Relaxed structures: Fddd TiGe2(111) on P4/mmm TiAlN2(001) [rock salt (100)]

3 cells of TiGe2(111) on 8 of TiAlN2(001), with [01-1] along [100]; the film is strained by −1.4% and −4.7% in the plane and +2.2% along its normal. The learned potential PET-MAD placed the film on the substrate, for up to three pairs of terminations. DFT then relaxed up to 6 Å on each side of the interface, with the rest of the substrate held and the rest of the film rigid, and the same atoms of each slab alone.

The interface (24 Al, 36 Ge, 48 N and 42 Ti atoms), relaxed in r2SCAN+rVV10:
150
Lattice="-5.8468 0 0 -2.9234 -11.6935 0 0 0 38.4" pbc="T T F"
N -7.313 -10.231 7.225
N -4.39 -10.231 7.225
N -7.313 -7.308 7.225
N -4.39 -7.308 7.225
N -4.39 -4.385 7.225
N -1.466 -4.385 7.225
N -4.39 -1.461 7.225
N -1.466 -1.461 7.225
Al -5.847 -11.691 7.311
Al -2.924 -11.691 7.311
Al -5.847 -8.768 7.311
Al -2.924 -8.768 7.311
Al -5.847 -5.844 7.311
Al -2.924 -5.844 7.311
Al -5.847 -2.921 7.311
Al -2.924 -2.921 7.311
Ti -7.309 -10.232 9.383
Ti -4.386 -10.232 9.383
N -5.847 -8.77 9.389
N -2.924 -8.77 9.389
Ti -7.309 -7.309 9.383
Ti -4.386 -7.309 9.383
N -5.847 -5.847 9.389
N -2.924 -5.847 9.389
Ti -4.386 -4.385 9.383
Ti -1.462 -4.385 9.383
N -5.847 -2.924 9.389
N -2.924 -2.924 9.389
Ti -4.386 -1.462 9.383
Ti -1.462 -1.462 9.383
N -2.924 0 9.389
N -0.001 0 9.389
N -7.308 -10.232 11.467
N -4.385 -10.232 11.467
Al -5.847 -8.77 11.467
Al -2.923 -8.77 11.467
N -7.308 -7.308 11.467
N -4.385 -7.308 11.467
Al -5.847 -5.847 11.467
Al -2.923 -5.847 11.467
N -4.385 -4.385 11.467
N -1.462 -4.385 11.467
Al -5.847 -2.923 11.467
Al -2.923 -2.923 11.467
N -4.385 -1.462 11.467
N -1.462 -1.462 11.467
Al -2.923 0 11.467
Al 0 0 11.467
N -5.847 -11.688 13.533
N -2.925 -11.691 13.531
N -5.848 -8.77 13.53
N -2.924 -8.77 13.524
N -5.847 -5.851 13.546
N -2.924 -5.85 13.545
N -5.847 -2.922 13.546
N -2.924 -2.922 13.547
Ti -7.313 -10.225 13.569
Ti -4.382 -10.227 13.568
Ti -7.312 -7.316 13.582
Ti -4.386 -7.314 13.584
Ti -4.386 -4.387 13.587
Ti -1.462 -4.386 13.584
Ti -4.383 -1.458 13.58
Ti -1.461 -1.457 13.582
N -7.314 -10.229 15.618
N -4.384 -10.223 15.615
N -7.311 -7.313 15.649
N -4.386 -7.318 15.648
N -1.46 -4.391 15.637
N -4.383 -1.454 15.634
N -1.464 -1.457 15.643
Al -5.84 -11.641 15.706
Al -2.932 -11.636 15.717
Al -5.855 -8.806 15.724
Al -5.849 -5.874 15.71
Al -2.925 -5.877 15.697
N -4.388 -4.387 15.65
Al -5.847 -2.908 15.677
Al -2.923 -2.907 15.688
Al -2.92 -8.812 15.76
N -5.842 -11.675 17.623
N -2.933 -11.666 17.637
N -5.861 -8.796 17.631
N -5.846 -2.908 17.648
N -2.917 -8.801 17.698
N -5.839 -5.856 17.712
N -2.93 -5.852 17.654
N -2.927 -2.902 17.684
Ti -4.397 -7.316 17.848
Ti -4.38 -4.381 17.842
Ti -1.464 -4.358 17.762
Ti -4.391 -1.463 17.771
Ti -7.314 -7.313 17.933
Ti -1.455 -1.432 17.859
Ti -4.416 -10.259 18.131
Ti -7.282 -10.239 18.11
Ge -4.534 -8.385 20.217
Ge -4.399 -0.458 20.191
Ge -1.414 -4.61 20.313
Ge -7.236 -8.291 20.425
Ge -1.391 -0.384 20.442
Ge -4.239 -4.343 20.627
Ti -5.917 -2.517 21.224
Ti -5.949 -10.317 21.338
Ti -3.022 -6.493 21.309
Ti -3.007 -9.554 22.203
Ti -3.023 -1.743 22.193
Ti -5.927 -5.668 22.318
Ge -2.114 -4.058 22.632
Ge -5.035 -0.195 22.623
Ge -5.008 -7.995 22.662
Ge -4.881 -11.152 23.474
Ge -1.954 -7.266 23.473
Ge -4.908 -3.35 23.454
Ge -6.921 -9.601 23.916
Ge -3.968 -5.698 23.937
Ge -1.076 -1.794 23.908
Ge -3.966 -8.801 24.887
Ge -6.885 -4.896 24.876
Ge -3.963 -0.997 24.867
Ti -3.011 -11.132 25.271
Ti -5.932 -7.225 25.276
Ti -3.012 -3.329 25.258
Ti -5.86 -10.34 26.176
Ti -2.937 -6.442 26.176
Ti -5.86 -2.544 26.176
Ge -7.832 -8.778 26.519
Ge -4.909 -4.88 26.519
Ge -1.986 -0.982 26.519
Ge -4.843 -7.961 27.503
Ge -1.919 -4.063 27.503
Ge -4.843 -0.165 27.503
Ge -3.965 -10.339 27.931
Ge -6.889 -6.441 27.931
Ge -3.965 -2.544 27.931
Ge -6.77 -9.565 28.73
Ge -3.847 -5.667 28.73
Ge -0.923 -1.77 28.73
Ti -2.923 -8.02 29.249
Ti -5.846 -4.122 29.249
Ti -2.923 -0.224 29.249
Ti -2.847 -11.206 30.07
Ti -5.77 -7.308 30.07
Ti -2.847 -3.41 30.07
Ge -4.67 -9.586 30.611
Ge -1.747 -5.688 30.611
Ge -4.67 -1.79 30.611
Ge -7.153 -9.438 31.216
Ge -4.23 -5.541 31.216
Ge -1.306 -1.643 31.216

The strained slab of Fddd TiGe2(111) alone (36 Ge and 18 Ti atoms), relaxed in r2SCAN+rVV10:
54
Lattice="-5.8468 0 0 -2.9234 -11.6935 0 0 0 25.6" pbc="T T F"
Ge -4.678 -8.022 7.278
Ge -1.754 -4.124 7.278
Ge -4.678 -0.226 7.278
Ge -7.161 -7.886 7.878
Ge -4.238 -3.988 7.878
Ge -1.315 -0.09 7.878
Ti -6.052 -10.168 8.43
Ti -3.129 -6.27 8.43
Ti -6.052 -2.372 8.43
Ti -3.06 -9.468 9.264
Ti -5.983 -5.57 9.264
Ti -3.06 -1.673 9.264
Ge -5.054 -7.901 9.754
Ge -2.131 -4.003 9.754
Ge -5.054 -0.105 9.754
Ge -4.951 -11.053 10.574
Ge -2.028 -7.156 10.574
Ge -4.951 -3.258 10.574
Ge -6.976 -9.498 11.008
Ge -4.053 -5.6 11.008
Ge -1.129 -1.702 11.008
Ge -4.001 -8.719 11.987
Ge -6.925 -4.821 11.987
Ge -4.001 -0.923 11.987
Ti -3.056 -11.054 12.335
Ti -5.979 -7.157 12.335
Ti -3.056 -3.259 12.335
Ti -5.911 -10.243 13.275
Ti -2.987 -6.346 13.275
Ti -5.911 -2.448 13.275
Ge -7.883 -8.681 13.617
Ge -4.96 -4.783 13.617
Ge -2.036 -0.885 13.617
Ge -4.893 -7.864 14.601
Ge -1.97 -3.966 14.601
Ge -4.893 -0.069 14.601
Ge -4.016 -10.243 15.03
Ge -6.939 -6.345 15.03
Ge -4.016 -2.447 15.03
Ge -6.821 -9.469 15.828
Ge -3.897 -5.571 15.828
Ge -0.974 -1.673 15.828
Ti -2.974 -7.924 16.348
Ti -5.897 -4.026 16.348
Ti -2.974 -0.128 16.348
Ti -2.898 -11.109 17.168
Ti -5.821 -7.212 17.168
Ti -2.898 -3.314 17.168
Ge -4.721 -9.489 17.709
Ge -1.798 -5.592 17.709
Ge -4.721 -1.694 17.709
Ge -7.204 -9.342 18.315
Ge -4.281 -5.444 18.315
Ge -1.357 -1.546 18.315

The interface (24 Al, 36 Ge, 48 N and 42 Ti atoms), relaxed in r2SCAN+rVV10:
150
Lattice="-5.8468 0 0 -2.9234 -11.6935 0 0 0 38.4" pbc="T T F"
N -5.852 -8.771 7.227
N -2.929 -8.771 7.227
N -5.852 -5.847 7.227
N -2.929 -5.847 7.227
N -5.852 -2.924 7.227
N -2.929 -2.924 7.227
N -2.929 -0.001 7.227
N -0.005 -0.001 7.227
Ti -7.313 -10.233 7.277
Ti -4.39 -10.233 7.277
Ti -7.314 -7.31 7.277
Ti -4.39 -7.31 7.277
Ti -4.39 -4.386 7.277
Ti -1.467 -4.386 7.277
Ti -4.39 -1.463 7.277
Ti -1.467 -1.463 7.277
N -7.31 -10.232 9.284
N -4.386 -10.232 9.284
Al -5.846 -8.77 9.284
Al -2.923 -8.77 9.284
N -7.31 -7.308 9.284
N -4.386 -7.308 9.284
Al -5.846 -5.847 9.284
Al -2.923 -5.847 9.284
N -4.386 -4.385 9.284
N -1.463 -4.385 9.284
Al -5.846 -2.923 9.284
Al -2.923 -2.923 9.284
N -4.386 -1.462 9.284
N -1.463 -1.462 9.284
Al -2.923 0 9.284
Al 0 0 9.284
Ti -7.308 -10.232 11.364
Ti -4.385 -10.232 11.364
N -5.847 -8.77 11.364
N -2.923 -8.77 11.364
Ti -7.308 -7.308 11.364
Ti -4.385 -7.308 11.364
N -5.847 -5.847 11.364
N -2.923 -5.847 11.364
Ti -4.385 -4.385 11.364
Ti -1.462 -4.385 11.364
N -5.847 -2.923 11.364
N -2.923 -2.923 11.364
Ti -4.385 -1.462 11.364
Ti -1.462 -1.462 11.364
N -2.923 0 11.364
N 0 0 11.364
N -4.383 -10.223 13.45
N -4.39 -4.388 13.442
N -1.454 -4.388 13.444
N -4.381 -1.461 13.437
N -1.464 -1.462 13.442
Al -5.847 -11.682 13.482
Al -2.923 -11.681 13.476
N -7.31 -10.224 13.454
Al -5.845 -8.775 13.494
Al -2.924 -8.776 13.495
N -7.308 -7.313 13.454
N -4.383 -7.313 13.456
Al -5.845 -5.854 13.483
Al -2.922 -5.858 13.474
Al -5.846 -2.922 13.484
Al -2.922 -2.916 13.479
N -5.847 -11.688 15.515
N -2.924 -11.684 15.461
N -5.846 -8.774 15.503
N -2.92 -5.853 15.478
N -5.846 -2.924 15.506
N -2.919 -2.917 15.496
N -2.921 -8.776 15.586
Ti -7.307 -7.31 15.637
Ti -4.382 -7.309 15.646
N -5.846 -5.848 15.553
Ti -4.364 -4.403 15.602
Ti -1.477 -4.4 15.603
Ti -4.389 -1.437 15.614
Ti -1.457 -1.437 15.616
Ti -7.305 -10.235 15.665
Ti -4.386 -10.238 15.667
N -4.369 -4.33 17.589
N -1.466 -4.335 17.609
N -4.405 -1.476 17.578
N -1.441 -1.501 17.611
N -7.304 -10.276 17.696
N -4.391 -10.292 17.66
N -7.307 -7.289 17.66
N -4.375 -7.284 17.671
Al -5.844 -2.933 17.681
Al -2.925 -2.925 17.741
Al -2.917 -8.738 17.79
Al -5.851 -5.849 17.764
Al -5.848 -11.682 17.852
Al -5.845 -8.736 18.039
Al -2.906 -5.822 17.999
Al -0.006 -0.019 18.011
Ge -5.729 -5.255 20.227
Ge -2.991 -1.318 20.167
Ge -3.003 -9.132 20.305
Ge -5.683 -1.114 20.535
Ge -5.689 -8.952 20.611
Ge -2.889 -5.167 20.569
Ti -4.458 -3.28 21.315
Ti -4.467 -11.105 21.368
Ti -7.375 -7.205 21.363
Ti -1.521 -2.51 22.202
Ti -7.371 -10.311 22.264
Ti -4.488 -6.477 22.326
Ge -6.484 -4.854 22.586
Ge -3.527 -0.949 22.64
Ge -3.534 -8.765 22.711
Ge -3.408 -4.116 23.482
Ge -0.466 -0.24 23.5
Ge -6.367 -8.026 23.552
Ge -5.443 -2.58 23.931
Ge -5.428 -10.371 23.953
Ge -2.513 -6.455 23.963
Ge -2.484 -9.574 24.928
Ge -5.41 -5.654 24.888
Ge -2.486 -1.772 24.893
Ti -4.454 -7.993 25.297
Ti -1.535 -4.097 25.298
Ti -4.452 -0.209 25.295
Ti -4.384 -11.107 26.206
Ti -7.308 -7.21 26.206
Ti -4.384 -3.312 26.206
Ge -6.357 -9.545 26.549
Ge -3.433 -5.647 26.549
Ge -0.51 -1.75 26.549
Ge -3.367 -8.728 27.533
Ge -6.29 -4.83 27.533
Ge -3.367 -0.933 27.533
Ge -8.337 -11.107 27.962
Ge -5.413 -7.209 27.962
Ge -2.49 -3.311 27.962
Ge -5.295 -10.333 28.76
Ge -2.371 -6.435 28.76
Ge -5.295 -2.537 28.76
Ti -7.294 -8.787 29.279
Ti -4.371 -4.89 29.279
Ti -1.448 -0.992 29.279
Ti -4.295 -8.075 30.1
Ti -1.371 -4.178 30.1
Ti -4.295 -0.28 30.1
Ge -3.195 -10.353 30.641
Ge -6.118 -6.456 30.641
Ge -3.195 -2.558 30.641
Ge -5.678 -10.206 31.246
Ge -2.754 -6.308 31.246
Ge -5.678 -2.41 31.246
